Relaxed structures: Bi3Y on amorphous HfO2

The learned potential PET-MAD made the oxide and the electrode by melting and quenching. DFT then relaxed the atoms toward forces of 0.1 eV/Å.

A periodic stack of oxide and electrode (Bi26Hf42O84Y9), relaxed in r2SCAN:
161
Lattice="10.5 0 0 0 10.5 0 0 0 26.4557" pbc="T T T"
O 8.873 2.808 0.128
Hf 3.88 5.38 0.158
Hf 5.42 10.387 0.317
O 6.885 8.898 0.856
O 1.261 1.957 0.953
Hf 6.832 6.744 0.957
O 0.123 7.5 1.135
O 8.913 0.473 1.521
O 0.624 4.45 1.528
O 5.47 5.393 1.555
O 3.375 3.982 1.674
O 3.089 6.6 1.694
O 1.756 9.733 1.708
O 4.498 9.226 1.762
Hf 10.195 9.361 1.922
O 5.914 0.889 2.09
O 8.498 6.207 2.199
Hf 10.467 5.996 2.533
Hf 1.851 3.062 2.598
Hf 3.023 8.4 2.802
O 6.412 7.333 2.896
Hf 6.572 9.332 2.933
Hf 4.205 5.203 3.169
O 8.695 8.645 3.164
Hf 8.812 1.632 3.286
O 0.042 2.723 3.484
O 1.086 7.436 3.533
O 10.373 0.007 3.608
O 2.809 1.547 3.637
Hf 4.839 1.496 3.688
O 5.195 3.519 3.8
O 2.343 4.568 4.021
O 7.574 0.297 4.109
O 4.052 7.046 4.126
O 7.852 3.132 4.197
Hf 7.982 6.804 4.204
O 5.027 10.018 4.204
O 9.613 5.331 4.269
O 2.281 9.415 4.564
Hf 1.158 0.782 4.972
O 6.434 5.777 5.143
O 7.046 8.547 5.068
Hf 8.966 9.705 5.255
O 9.572 1.414 5.354
Hf 9.755 3.557 5.384
O 9.58 7.734 5.436
Hf 1.142 7.987 5.481
O 5.593 1.647 5.603
Hf 6.326 3.703 5.607
O 1.361 2.658 5.787
Hf 4.64 6.762 6.042
O 4.32 4.666 6.069
Hf 5.942 10.036 6.061
Hf 2.232 4.476 6.177
O 2.458 6.61 6.248
O 0.407 9.813 6.208
O 8.16 3.976 6.59
O 4.651 8.654 6.585
O 0.247 4.792 6.735
O 7.851 10.153 6.882
Y 9.174 4.903 8.303
Bi 6.543 6.823 8.81
Bi 5.685 2.769 8.904
Y 8.281 9.726 8.913
Bi 2.736 3.701 9.072
Bi 5.162 9.986 9.351
Bi 0.173 7.547 9.506
Bi 9.482 2.145 9.706
Bi 3.347 6.758 9.652
Bi 2.669 0.95 11.021
Bi 6.965 2.785 11.663
Y 0.971 3.848 11.73
Bi 6.804 6.135 11.815
Bi 6.947 9.98 11.883
Y 10.258 10.117 11.91
Bi 9.828 6.68 12.337
Bi 3.138 5.986 12.665
Bi 3.841 2.803 13.094
Bi 2.462 9.365 13.352
Y 5.206 8.106 13.723
Bi 9.778 2.092 13.808
Y 1.933 1.358 15.15
Bi 6.945 2.706 15.37
Y 9.816 4.781 15.366
Bi 7.21 6.365 15.378
Bi 9.995 8.586 15.367
Bi 6.833 9.5 16.003
Bi 3.818 6.844 16.535
Bi 4.37 3.791 16.943
Y 8.863 0.759 17.483
Bi 1.023 3.246 17.47
Bi 0.899 6.798 17.53
Bi 1.279 10.114 17.683
Bi 8.129 3.742 17.983
Y 6.42 6.835 18.544
O 5.692 1.207 19.297
O 8.595 10.494 19.541
Hf 4.564 2.744 19.738
O 6.318 8.612 19.917
O 0.428 5.025 20.246
O 3.203 4.281 20.313
O 7.855 6.425 20.269
O 5.253 6.351 20.39
Hf 6.713 10.492 20.403
Hf 1.425 3.333 20.481
O 3.051 1.719 20.57
Hf 10.307 10.288 20.626
O 0.14 1.755 20.927
O 1.743 9.675 21.007
O 5.611 3.727 21.19
Hf 9.463 5.769 21.242
O 10.058 8.205 21.341
Hf 6.588 7.423 21.589
Hf 4.205 5.335 21.735
O 7.457 1.308 21.818
O 8.916 3.89 21.865
O 5.209 0.099 21.957
Hf 3.254 0.209 22.005
Hf 1.5 7.949 22.126
O 2.457 6.192 22.198
O 7.341 9.228 22.311
Hf 7.107 3.169 22.364
O 1.271 3.363 22.517
O 9.888 0.068 22.61
O 8.161 6.786 22.855
O 3.224 8.794 22.854
Hf 10.129 2.142 23.012
O 0.087 6.085 22.956
O 5.162 6.87 22.978
Hf 9.146 8.676 23.348
O 3.674 4.197 23.377
Hf 6.672 0.342 23.639
O 2.852 1.182 23.631
O 5.728 2.24 23.794
Hf 1.65 4.949 23.795
O 0.701 8.534 23.807
O 7.268 4.449 23.911
O 8.27 2.002 24.058
O 10.123 3.86 24.297
Hf 8.954 5.656 24.483
Hf 4.168 7.961 24.506
Hf 3.875 2.611 24.646
O 8.217 9.927 24.63
O 5.353 9.627 24.773
O 0.3 1.491 25.046
O 2.711 6.463 25.034
O 9.285 7.551 25.084
O 2.299 3.75 25.469
Hf 7.055 3.337 25.564
O 0.387 5.626 25.578
Hf 0.832 7.653 25.7
O 2.591 8.949 25.662
Hf 8.974 0.781 25.938
O 6.817 1.171 25.935
O 5.101 3.781 25.901
O 5.189 6.888 25.963
O 3.768 1.058 26.226
Hf 0.322 3.445 26.221
O 7.778 5.299 26.163
Hf 1.864 0.252 26.325
O 10.468 9.754 26.308

A periodic stack of oxide and electrode (Bi26Hf42O84Y9), relaxed in r2SCAN:
161
Lattice="10.5 0 0 0 10.5 0 0 0 26.2414" pbc="T T T"
O 0.9 1.022 0.236
Hf 5.598 3.194 0.247
O 6.737 8.974 0.238
Hf 7.567 0.294 0.352
O 4.864 1.213 0.417
O 9.516 8.009 0.451
O 7.411 2.255 0.818
Hf 2.668 7.485 0.873
O 1.282 5.826 1.015
O 3.96 9.132 1.041
O 4.324 3.227 1.783
O 8.917 10.303 1.772
O 9.993 3.527 1.914
O 6.454 4.428 1.868
O 4.317 6.709 1.86
O 7.142 7.03 1.85
Hf 5.633 8.482 1.946
O 2.612 0.848 2.04
Hf 0.493 1.552 2.127
O 6.325 10.431 2.302
O 1.568 8.266 2.36
Hf 10.021 8.517 2.392
Hf 4.546 1.221 2.553
Hf 7.953 3.246 2.628
Hf 0.565 5.019 2.782
Hf 4.62 4.989 2.802
O 9.653 6.491 2.823
O 0.404 10.401 3.244
O 2.68 4.828 3.3
O 9.175 1.753 3.511
O 6.618 2.087 3.731
Hf 7.889 0.161 3.824
O 1.177 2.61 3.77
Hf 7.596 6.649 3.821
O 8.503 8.603 3.841
O 4.138 10.044 3.773
O 5.985 8.065 3.934
Hf 2.152 9.588 3.998
O 8.25 4.631 4.077
O 4.078 2.384 4.234
O 5.637 5.45 4.452
O 0.499 8.173 4.617
O 0.75 5.194 4.877
Hf 2.53 3.624 5.134
Hf 0.041 1.51 5.235
O 3.071 8.2 5.212
O 6.525 0.011 5.277
O 9.236 10.432 5.447
Hf 5.009 9.022 5.502
O 1.646 0.187 5.596
Hf 5.51 1.955 5.653
O 8.336 6.702 5.728
Hf 1.624 6.815 5.748
Hf 9.47 8.431 5.949
O 9.273 2.778 6.119
Hf 8.436 4.455 6.126
O 3.144 5.423 6.058
O 1.395 2.606 6.387
O 6.582 3.803 6.363
O 4.482 0.342 6.5
Hf 5.079 5.396 6.502
O 5.352 7.32 6.546
O 4.048 3.057 6.583
O 0.29 7.373 7.01
Y 2.725 1.177 7.39
Bi 9.862 9.855 8.81
Bi 9.488 5.529 8.866
Bi 7.342 8.128 9.355
Bi 2.24 8.623 9.373
Bi 5.226 5.408 9.739
Bi 2.001 4.993 9.782
Bi 5.581 2.014 10.19
Bi 2.116 1.858 10.38
Bi 4.885 9.503 10.721
Bi 9.208 1.475 10.845
Bi 7.971 4.388 11.08
Y 10.203 7.565 11.174
Y 3.279 6.933 12.021
Bi 7.562 8.12 12.716
Y 3.749 3.116 12.914
Bi 6.605 1.74 13.29
Bi 0.895 5.307 13.413
Bi 0.848 2.069 13.541
Bi 1.463 9.165 13.504
Bi 5.521 5.735 13.934
Y 5.032 9.519 14.076
Y 8.462 4.204 14.293
Y 9.141 10.493 14.337
Bi 3.739 1.647 16.086
Bi 7.532 8.4 16.229
Bi 0.407 8.536 16.439
Bi 7.63 1.939 16.529
Bi 3.746 5.081 16.465
Bi 0.411 1.783 16.567
Bi 0.394 5.198 16.574
Bi 3.705 8.285 16.588
Bi 7.457 5.21 17.026
Y 5.713 10.43 17.835
Y 2.328 0.077 18.672
Hf 4.142 3.139 18.782
O 9.508 2.517 19.413
O 5.635 2.048 19.489
O 2.392 2.418 19.523
O 7.087 10.041 19.572
O 4.25 10.214 19.596
Hf 8.72 4.639 19.793
Hf 7.845 1.487 19.985
O 4.773 4.423 20.169
O 0.917 0.271 20.326
O 5.187 7.687 20.411
Hf 0.65 2.349 20.611
O 2.41 6.116 20.632
O 7.966 6.232 20.58
O 7.494 3.394 20.733
O 0.1 4.516 20.656
Hf 5.655 9.549 20.834
Hf 4.238 6.162 21.159
O 10.05 7.693 21.269
O 9.196 1.031 21.541
Hf 5.557 2.965 21.621
O 6.544 0.962 21.697
Hf 0.797 6.104 21.777
Hf 0.261 9.544 21.801
O 1.906 8.379 22.081
O 3.942 2.082 22.247
Hf 8.194 7.249 22.286
O 6.507 8.669 22.547
O 1.162 2.392 22.576
O 4.446 4.546 22.615
O 9.404 5.6 22.862
O 9.039 9.286 22.911
O 6.824 5.771 23.118
O 4.221 7.117 23.123
Hf 7.941 1.108 23.236
O 6.811 2.907 23.336
O 1.79 5.132 23.265
Hf 2.888 3.205 23.498
O 0.777 10.186 23.711
Hf 8.205 4.392 23.945
Hf 2.584 8.153 23.932
O 9.22 2.592 23.956
O 0.565 7.335 24.133
Hf 5.113 5.578 24.279
O 8.119 7.783 24.529
Hf 5.919 8.858 24.456
O 4.013 9.512 24.546
O 6.706 0.231 24.611
Hf 0.476 1.641 24.555
O 2.652 1.521 24.677
Hf 9.908 8.892 24.819
O 1.115 3.528 25.102
O 4.26 3.885 25.114
O 9.164 0.333 25.21
Hf 0.868 5.467 25.194
O 2.843 6.536 25.302
O 6.776 4.737 25.487
O 9.275 5.367 25.534
O 5.749 7.067 25.483
O 1.8 8.955 25.845
Hf 2.955 0.224 26.162
Hf 7.783 6.697 26.183

A periodic stack of oxide and electrode (Bi26Hf42O84Y9), relaxed in r2SCAN:
161
Lattice="10.5 0 0 0 10.5 0 0 0 26.4095" pbc="T T T"
O 0.617 0.764 0.133
Hf 2.869 7.15 0.239
Hf 2.412 10.239 0.187
O 5.841 0.886 0.426
Hf 0.739 4.616 0.451
Hf 6.48 9.545 0.756
O 6.901 5.315 1.129
O 9.583 5.897 1.206
O 7.464 7.78 1.16
O 7.829 2.421 1.267
O 10.075 3.267 1.371
Hf 9.663 1.101 1.526
O 4.299 6.343 1.53
O 1.575 6.256 1.618
O 4.589 2.859 1.71
O 2.338 3.797 1.733
Hf 0.055 7.729 1.695
O 2.186 8.764 1.718
O 3.263 0.516 1.896
Hf 8.435 4.317 2.156
O 9.734 9.589 2.232
Hf 6.082 1.716 2.312
O 5.213 8.726 2.253
Hf 6.131 6.834 2.438
O 7.152 10.466 2.523
O 0.976 1.381 2.777
Hf 2.912 2.26 2.938
Hf 3.066 5.584 3.113
Hf 3.529 9.421 3.241
O 7.227 5.49 3.542
O 7.037 3.062 3.572
O 10.394 7.375 3.628
O 9.16 1.276 3.692
O 4.674 0.975 3.853
O 2.725 7.525 3.852
O 9.431 4.523 4.034
O 7.642 7.908 4.031
Hf 8.436 9.706 3.962
O 4.011 3.789 4.136
O 4.857 6.221 4.085
O 1.648 5.069 4.339
O 2.002 9.866 4.604
Hf 0.548 0.916 4.664
O 2.084 2.29 4.896
Hf 5.897 4.535 4.92
Hf 8.452 6.266 5
Hf 1.158 7.968 5.093
O 4.72 9.136 5.051
Hf 8.07 2.372 5.219
O 10.085 9.59 5.198
O 7.364 0.422 5.404
Hf 0.397 4.368 5.598
Hf 5.293 0.508 5.766
O 10.041 2.417 5.822
O 5.863 2.58 5.811
O 7.742 4.325 5.989
O 10.247 6.259 6.027
O 6.59 6.456 6.001
Hf 4.617 7.373 5.962
Hf 3.484 3.121 6.169
O 2.625 7.232 6.451
O 4.599 4.926 6.558
O 3.844 1.302 6.805
O 1.934 4.135 6.986
Y 6.558 5.277 7.991
Y 2.765 5.862 8.237
Bi 5.14 8.162 8.864
Bi 8.446 7.457 9.445
Bi 8.848 3.438 9.506
Bi 7.989 0.267 9.82
Bi 1.276 7.804 10.28
Bi 4.7 4.088 10.363
Bi 1.452 4.019 10.576
Bi 1.828 0.581 10.751
Bi 5.097 0.852 11.22
Bi 7.451 5.209 11.418
Bi 9.602 1.303 12.118
Y 8.991 8.277 12.454
Bi 5.822 8.572 12.64
Bi 0.525 5.566 13.1
Y 2.637 8.35 13.073
Y 1.907 2.413 13.781
Bi 5.262 2.427 13.88
Bi 3.51 5.466 14.412
Bi 0.231 10.025 14.522
Bi 9.37 3.58 14.964
Bi 7.404 10.297 14.959
Bi 4.13 10.379 15.308
Bi 9.039 6.755 15.476
Bi 5.981 6.294 16.295
Bi 2.179 7.126 16.684
Bi 0.939 2.863 16.99
Y 3.717 4.193 17.626
Bi 8.144 9.093 17.67
Y 0.778 10.268 17.694
Bi 6.925 3.805 17.834
Bi 3.805 0.862 18.27
Y 9.842 5.977 18.426
Y 5.019 8.484 18.423
O 3.805 4.28 19.842
O 1.147 6.221 19.826
O 0.717 9.952 19.898
O 6.221 6.498 20.134
O 9.448 7.7 20.057
O 3.443 7.834 20.121
O 9.515 4.693 20.267
O 1.3 2.612 20.408
O 5.828 9.198 20.436
Hf 0.825 7.997 20.742
O 7.007 2.507 20.846
Hf 4.99 2.7 20.79
Hf 7.495 4.736 20.753
Hf 7.555 8.015 20.824
Hf 0.981 4.481 20.898
Hf 4.26 6.044 20.901
Hf 1.163 0.929 21.331
O 3.65 0.977 21.396
Hf 4.105 9.366 21.405
O 5.53 4.574 21.771
O 2.636 5.356 22.039
O 8.015 6.378 22.006
O 1.939 9.274 22.084
O 9.939 1.312 22.317
O 4.686 7.499 22.352
O 7.936 9.132 22.382
O 8.066 3.998 22.62
O 0.269 7.298 22.599
Hf 7.961 1.975 22.668
O 5.38 2.279 22.837
O 0.357 4.425 22.803
O 1.887 1.821 23.094
O 4.556 9.884 23.375
Hf 9.296 5.648 23.512
Hf 3.746 1.29 23.649
Hf 6.064 4.118 23.843
O 7.199 0.623 24.015
Hf 2.071 4.925 23.993
Hf 1.133 8.534 24.026
O 3.738 3.694 24.148
O 10.166 9.922 24.21
Hf 4.756 8.02 24.274
Hf 8.249 9.386 24.297
O 2.811 7.169 24.422
Hf 0.444 1.459 24.539
O 2.161 10.238 24.543
O 8.773 7.378 24.679
O 9.168 2.244 24.798
O 5.622 6.176 24.776
O 7.951 4.888 24.889
O 0.371 5.631 25.043
O 6.521 8.585 25.263
O 1.37 3.222 25.391
Hf 7.307 1.926 25.619
O 3.462 1.447 25.711
O 5.727 3.308 25.684
Hf 7.317 6.499 25.868
O 2.777 5.194 26.013
O 1.061 8.261 26.111
O 4.002 8.8 26.12
Hf 3.755 3.347 26.275
O 8.278 10.491 26.387

A periodic stack of oxide and electrode (Bi26Hf42O84Y9), relaxed in r2SCAN:
161
Lattice="10.5 0 0 0 10.5 0 0 0 26.3457" pbc="T T T"
O 9.366 0.729 0.031
O 4.689 0.588 0.121
Hf 3.167 2.118 0.247
O 8.924 8.669 0.163
Hf 3.383 7.324 0.357
O 1.179 1.72 0.617
Hf 7.267 7.412 0.57
O 8.727 3.183 0.916
O 9.124 6.342 1.043
O 1.583 6.591 1.146
O 5.299 7.996 1.104
O 7.08 10.419 1.12
O 3.016 9.087 1.336
O 5.519 3.029 1.46
O 6.73 5.529 1.56
O 4.084 5.762 1.564
Hf 4.989 9.969 1.75
O 2.841 3.53 1.794
O 0.527 9.768 1.784
Hf 7.283 1.906 1.868
Hf 9.01 9.584 2.123
O 3.37 1.03 2.157
Hf 8.741 4.779 2.222
O 7.499 8.175 2.504
Hf 2.157 5.324 2.588
O 0.136 4.243 2.828
O 5.774 1.089 3.081
Hf 2.109 10.191 3.052
O 8.597 0.726 3.156
O 7.745 3.265 3.212
Hf 5.484 5.813 3.221
Hf 4.148 2.653 3.267
O 9.599 8.498 3.75
O 4.323 9.544 3.658
O 1.095 1.199 3.867
O 3.531 6.199 3.947
O 7.731 5.646 3.963
O 5.424 4.092 4.206
O 1.075 6.381 4.21
O 2.443 3.877 4.318
Hf 0.535 2.995 4.37
Hf 7.76 7.737 4.502
O 5.761 7.281 4.572
O 2.055 8.91 4.65
O 3.887 1.605 4.89
O 7.236 9.652 5.04
Hf 5.377 0.353 5.093
O 9.226 2.565 5.166
Hf 7.367 3.629 5.162
Hf 3.96 8.101 5.179
Hf 8.652 0.598 5.361
Hf 0.27 8.232 5.386
O 6.765 1.79 5.578
Hf 2.134 5.519 5.603
O 0.464 4.335 6.023
O 9.009 7.159 5.982
O 10.118 9.977 5.984
O 4.657 9.476 6.318
O 3.389 6.78 6.578
O 0.915 6.875 6.822
O 8.02 4.492 6.857
Hf 9.734 5.575 7.096
Bi 7.993 0.971 8.418
Y 2.356 7.009 8.62
Y 7.614 3.983 9.174
Bi 4.837 5.286 9.245
Bi 7.827 7.196 9.298
Bi 0.582 4.397 9.447
Bi 4.887 1.717 9.601
Bi 1.503 1.377 9.671
Bi 4.669 8.889 9.722
Bi 0.174 8.88 9.854
Y 7.443 9.719 10.949
Bi 9.004 2.039 11.198
Bi 1.092 6.355 11.67
Bi 4.319 5.811 12.146
Bi 7.718 6 12.105
Bi 4.401 10.077 12.582
Y 0.679 0.177 12.651
Bi 5.029 2.714 12.895
Bi 0.34 3.15 13.709
Bi 8.666 9.123 13.748
Bi 2.377 8.484 14.22
Y 5.866 7.743 14.31
Y 9.977 6.254 14.358
Y 7.69 2.921 14.669
Bi 9.815 0.795 15.705
Bi 4.748 2.461 16.102
Bi 7.639 5.671 16.449
Bi 4.266 5.877 16.448
Bi 6.152 10.164 16.422
Bi 1.205 4.842 16.71
Bi 3.487 8.894 16.993
Bi 10.114 7.392 17.288
Bi 1.891 2.526 18.558
Y 5.772 4.404 18.738
O 8.726 1.209 18.988
Y 8.086 9.555 18.983
O 10.496 9.375 19.603
O 7.702 4.256 19.846
Hf 0.014 0.806 19.965
O 3.924 4.495 19.978
O 5.773 2.471 20.069
O 5.801 6.21 20.234
O 3.583 8.295 20.267
Hf 7.762 2.342 20.404
O 1.699 6.002 20.43
Hf 0.117 7.465 20.477
O 6.316 9.706 20.484
O 3.411 0.874 20.748
Hf 3.792 6.379 20.688
O 8.492 7.881 20.684
Hf 3.978 2.789 20.991
Hf 0.804 4.215 21.043
Hf 7.608 5.895 21.118
O 8.708 0.153 21.16
O 9.756 2.715 21.178
O 9.726 5.648 21.222
Hf 4.373 9.774 21.21
O 0.707 0.746 21.89
Hf 7.474 9.13 22.058
O 2.266 3.055 22.197
O 0.83 8.053 22.172
O 7.382 1.968 22.375
O 6.887 7.226 22.607
O 4.628 3.995 22.725
O 7.658 4.7 22.701
O 3.687 6.708 22.71
Hf 9.415 1.23 22.84
O 5.544 9.311 22.928
O 0.912 4.844 22.987
O 2.979 9.766 22.951
Hf 2.134 1.227 23.251
O 4.321 1.452 23.256
Hf 9.473 4.955 23.606
Hf 2.152 7.944 23.595
O 8.549 10 23.61
Hf 6.052 2.779 23.669
Hf 2.901 4.526 24.012
O 9.34 2.885 24.055
Hf 5.542 7.214 24.111
O 9.476 6.791 24.283
O 0.348 0.896 24.365
Hf 4.625 10.347 24.547
O 6.437 0.953 24.679
O 1.865 3.006 24.886
O 1.971 6.283 24.883
O 3.916 8.36 24.938
O 2.656 0.471 25.206
O 6.855 3.615 25.216
O 4.349 5.802 25.163
O 4.243 3.334 25.342
O 1.074 8.556 25.278
O 6.496 8.714 25.263
O 6.733 6.204 25.411
Hf 7.808 10.23 25.466
O 10.305 4.736 25.606
Hf 10.266 2.738 25.846
Hf 0.038 6.76 25.938
Hf 0.823 10.365 26.143
Hf 5.612 4.591 26.331

A periodic stack of oxide and electrode (Bi26Hf42O84Y9), relaxed in r2SCAN:
161
Lattice="10.5 0 0 0 10.5 0 0 0 27.2082" pbc="T T T"
Hf 5.984 3.876 0.094
Hf 2.173 4.642 0.24
Hf 0.945 1.393 0.297
O 7.745 5.218 0.584
Hf 10.205 8.583 0.72
Hf 7.67 1.092 0.831
O 9.573 1.867 0.964
O 5.755 2.028 1.044
O 10.467 4.853 1.085
O 1.102 10.064 1.177
O 8.839 9.87 1.419
O 1.308 7.661 1.641
O 6.67 7.249 1.816
O 3.827 9.432 1.897
O 6.494 10.136 1.928
O 1.33 2.465 2.028
O 5.515 4.625 1.952
O 2.339 5.352 2.035
O 7.715 3.137 2.235
O 9.391 7.381 2.158
Hf 9.732 3.174 2.627
Hf 7.307 5.408 2.709
Hf 0.613 6.055 2.765
Hf 7.853 8.657 2.845
Hf 2.075 9.11 2.883
O 3.899 1.379 3.03
Hf 5.472 2.871 2.997
Hf 5.123 10.274 3.376
O 9.239 5.033 3.459
O 1.296 0.251 3.768
Hf 2.205 2.266 3.796
O 0.966 4.033 4.026
O 9.254 2.005 4.125
O 6.275 1.41 4.176
O 3.878 3.513 4.211
O 7.613 6.811 4.21
O 1.19 7.671 4.186
O 8.999 9.497 4.326
O 6.598 4.162 4.374
O 3.667 9.144 4.392
O 6.419 9.091 4.402
Hf 10.232 0.471 5.111
O 1.142 1.998 5.599
Hf 7.463 2.491 5.552
Hf 8.577 5.833 5.659
O 4.849 6.229 5.667
Hf 4.53 4.311 5.903
O 0.108 5.876 5.928
Hf 4.358 8.073 5.961
O 8.963 3.823 6.119
Hf 0.755 3.933 6.099
Hf 0.77 7.835 6.149
Hf 7.67 9.251 6.051
O 8.255 0.691 6.254
O 8.92 7.697 6.431
O 2.648 4.265 6.542
O 0.312 9.696 6.478
O 5.887 3.021 6.637
O 2.607 7.846 6.828
O 5.881 8.902 6.915
Bi 7.051 5.66 8.482
Bi 0.66 3.616 9.344
Bi 8.714 9.725 9.634
Bi 7.985 2.585 9.76
Bi 5.828 8.753 9.928
Bi 9.537 6.334 9.991
Bi 3.822 3.685 10.101
Bi 3.45 0.464 10.918
Y 6.468 5.21 11.46
Bi 9.838 3.538 12.098
Bi 2.838 7.991 12.179
Bi 7.669 8.104 12.266
Bi 6.365 2.203 12.69
Y 9.168 0.35 12.77
Bi 2.712 4.563 12.805
Bi 1.883 1.593 13.315
Y 5.239 9.919 13.504
Bi 0.391 8.473 13.988
Bi 5.182 6.68 14.09
Bi 8.273 5.715 15.223
Bi 8.059 2.386 15.295
Y 5.041 3.64 15.314
Bi 7.982 9.259 15.662
Bi 3.667 0.727 15.809
Bi 0.899 5.158 15.891
Y 2.735 7.865 15.893
Y 0.189 0.805 16.072
Y 6.159 6.844 17.276
Bi 3.4 5.393 18.048
Bi 0.021 3.303 18.113
Bi 6.062 3.742 18.203
Bi 1.723 9.653 18.218
Y 9.411 6.458 18.35
Bi 9.175 9.759 18.416
Y 2.977 2.315 18.531
O 7.329 6.928 19.121
O 0.113 6.316 20.132
O 2.558 1.848 20.612
O 4.789 7.295 20.937
O 8.919 4.076 20.971
Hf 6.764 7.356 20.986
Hf 1.684 0.062 21.211
Hf 0.282 4.526 21.2
O 7.298 1.456 21.305
Hf 7.077 3.464 21.315
O 10.221 9.991 21.348
O 5.006 2.83 21.442
O 1.921 8.51 21.374
O 6.484 9.424 21.527
O 3.809 10.179 21.462
Hf 0.06 7.743 21.587
O 8.595 7.995 21.621
Hf 5.421 0.816 22.042
O 2.388 4.86 22.049
O 6.733 5.657 22.122
O 0.796 2.777 22.238
Hf 3.071 3.008 22.229
Hf 3.769 8.296 22.194
Hf 8.336 10.098 22.276
O 0.192 5.928 22.716
O 1.618 0.293 23.241
O 7.198 3.452 23.305
O 4.089 1.642 23.438
O 9.172 1.057 23.515
O 6.644 0.544 23.631
O 0.092 8.357 23.555
O 2.549 7.493 23.828
O 4.346 5.673 23.906
O 4.722 8.892 23.884
Hf 1.888 5.507 24.039
O 8.165 8.962 24.019
Hf 0.398 1.929 24.056
Hf 6.318 5.233 24.101
O 2.376 3.35 24.29
Hf 7.7 2.064 24.748
Hf 1.431 9.304 24.731
O 6.355 7.274 24.783
O 9.487 3.108 24.853
Hf 9.347 7.345 24.857
Hf 6.435 9.462 24.976
O 5.721 3.253 25.24
O 8.105 5.581 25.242
O 0.147 5.66 25.319
Hf 4.205 7.215 25.295
Hf 3.963 2.229 25.412
O 0.605 0.529 25.604
O 5.052 0.508 25.759
O 2.666 5.944 25.992
O 0.309 8.265 26.009
O 2.955 8.863 26.031
O 7.601 0.403 26.146
O 5.413 5.686 26.398
Hf 9.446 4.381 26.467
O 7.776 2.946 26.647
O 0.897 3.248 26.557
O 8.506 7.95 26.607
O 5.451 8.531 26.679
O 2.897 1.151 26.861
O 3.826 3.589 27.038
Hf 6.866 6.928 27.052
Hf 4.038 10.015 27.193
